Relaxed point defects in Re2W2AlSi7 (Imm2)

Each is one defect in a periodic cell, named by the atoms that it adds and removes. Nearby atoms may have rearranged, and its site needn't be the most stable one. Unless it was free, the lattice is the bulk crystal's, which may come from another functional.

One interstitial H atom (Al3HRe6Si21W6), relaxed in r2SCAN with the lattice free:
37
Lattice="-0.0014 -0.0016 -7.8304 -6.7966 4.5277 3.9149 -13.5821 18.1255 15.6621" pbc="T T T"
Si -2.256 2.244 -5.211
Si -2.244 2.267 -2.607
Si -4.532 4.54 -2.648
Al -6.789 4.531 -1.312
H -3.397 3.429 -0.806
W -2.249 2.248 0.019
W -6.782 6.824 0.02
Re -4.526 4.549 0.058
Si -6.795 4.533 1.27
Si -4.523 4.532 2.622
Si -6.782 6.829 2.615
Al -8.952 9.15 2.572
Si -11.319 11.301 2.614
Re -6.798 4.536 3.876
W -9.057 11.368 3.938
Si -6.783 6.795 5.237
Si -9.036 9.086 5.206
Si -11.317 11.324 5.24
Si -13.551 13.586 5.181
Si -6.789 9.058 6.534
Si -9.054 11.365 6.536
Al -11.308 13.594 6.521
Si -13.579 15.836 6.534
Re -9.045 9.069 7.798
W -11.32 11.3 7.848
Re -13.578 13.59 7.889
Si -9.061 11.359 9.143
Si -11.306 13.571 9.086
Si -13.608 15.871 9.14
Si -15.844 18.127 9.116
Re -11.31 13.592 11.709
W -13.581 15.834 11.768
Re -15.839 18.13 11.801
W -18.11 20.416 11.771
Si -18.217 20.291 14.315
Si -15.839 18.132 14.365
Si -18.116 20.385 16.997
